Relaxed point defects in Hf3ZrN4 (P63/mmc)

Each is one defect in a periodic cell, named by the atoms that it adds and removes. Nearby atoms may have rearranged, and its site needn't be the most stable one. Unless it was free, the lattice is the bulk crystal's, which may come from another functional.

One interstitial Fe atom (FeHf42N56Zr14), relaxed in r2SCAN with the lattice free:
113
Lattice="6.4103 5.5409 -0.0161 1.6147 -8.3253 -0.0349 0.111 -0.067 -21.3709" pbc="T T T"
Hf 3.268 -5.568 -21.361
Hf 1.664 -2.785 -21.352
Hf 8.055 -2.814 -21.378
Hf 3.281 -0.029 -21.379
Hf 4.839 2.719 -21.355
Hf 4.884 -2.791 -21.341
Hf 6.458 -0.043 -21.324
N 1.682 -6.506 -19.997
N 6.489 -3.765 -20.047
N 3.257 -3.729 -20.027
N 4.841 -0.956 -20.019
N 1.661 -0.942 -20.015
N 3.246 1.815 -20.012
N 6.476 1.835 -20.038
Hf 6.467 -1.893 -18.761
Hf 1.662 -4.658 -18.723
Hf 4.875 -4.652 -18.75
Hf 3.275 -1.886 -18.721
Hf 1.666 0.895 -18.704
Hf 4.878 0.881 -18.746
Hf 6.461 3.66 -18.713
N 3.28 -5.586 -17.497
N 1.674 -2.809 -17.486
N 4.882 -2.817 -17.492
N 8.089 -2.818 -17.517
N 3.277 -0.038 -17.482
N 6.482 -0.047 -17.495
N 4.87 2.728 -17.486
Zr 1.687 -6.518 -16.056
Zr 3.289 -3.745 -16.056
Zr 6.497 -3.75 -16.072
Zr 4.888 -0.97 -16.057
Zr 6.489 1.799 -16.054
Zr 1.679 -0.967 -16.038
Zr 3.281 1.805 -16.038
N 3.297 -5.601 -14.625
N 1.69 -2.821 -14.607
N 4.897 -2.827 -14.622
N 3.291 -0.051 -14.609
N 6.503 -0.053 -14.622
N 0.085 -0.048 -14.59
N 4.893 2.724 -14.607
Hf 1.705 -4.675 -13.368
Hf 4.909 -4.682 -13.391
Hf 3.305 -1.902 -13.37
Hf 6.513 -1.907 -13.396
Hf 1.695 0.873 -13.353
Hf 4.901 0.866 -13.376
Hf 6.502 3.638 -13.369
N 1.704 -6.534 -12.087
N 3.309 -3.759 -12.088
N 6.518 -3.757 -12.105
N 1.707 -0.987 -12.075
N 4.919 -0.987 -12.084
N 3.308 1.794 -12.073
N 6.511 1.787 -12.083
Hf 3.317 -5.615 -10.77
Hf 4.913 -2.847 -10.766
Hf 3.31 -0.058 -10.754
Hf 6.523 -0.063 -10.765
Hf 1.712 -2.833 -10.745
Hf 0.112 -0.059 -10.733
Hf 4.917 2.712 -10.745
N 1.711 -4.687 -9.411
N 4.924 -4.681 -9.434
N 3.335 -1.921 -9.431
N 6.547 -1.928 -9.448
N 4.943 0.847 -9.423
N 1.714 0.862 -9.407
N 6.506 3.623 -9.416
Hf 1.725 -1.034 -8.158
Hf 3.361 1.798 -8.157
Hf 1.733 -6.542 -8.113
Hf 3.322 -3.778 -8.108
Hf 6.537 -3.767 -8.115
Hf 4.96 -1.021 -8.124
Hf 6.533 1.781 -8.087
N 3.436 -0.13 -6.994
N 3.331 -5.599 -6.926
N 1.709 -2.844 -6.87
N 4.919 -2.843 -6.886
N 0.099 -0.08 -6.89
N 6.54 -0.075 -6.86
N 4.911 2.719 -6.869
Zr 1.924 0.74 -5.732
Zr 4.853 -4.653 -5.423
Zr 3.282 -1.917 -5.416
Zr 6.461 -1.896 -5.361
Zr 4.91 0.899 -5.396
Zr 6.449 3.666 -5.403
Zr 1.649 -4.636 -5.34
Fe 2.472 -6.976 -4.216
N 3.33 -0.071 -4.002
N 7.8 -2.894 -3.857
N 4.801 -2.773 -3.922
N 1.586 -2.734 -3.898
N 4.774 2.771 -3.897
N 3.178 -5.305 -3.828
N 6.359 0.04 -3.849
Hf 6.334 -3.727 -2.653
Hf 4.757 -0.878 -2.652
Hf 1.531 -0.801 -2.724
Hf 3.058 1.842 -2.724
Hf 6.352 1.886 -2.656
Hf 3.173 -3.608 -2.636
Hf 1.432 -6.355 -2.346
N 4.745 -4.613 -1.33
N 1.553 -4.496 -1.277
N 6.304 -1.87 -1.308
N 3.127 -1.785 -1.331
N 4.732 0.983 -1.35
N 6.365 3.731 -1.323
N 1.552 0.954 -1.205
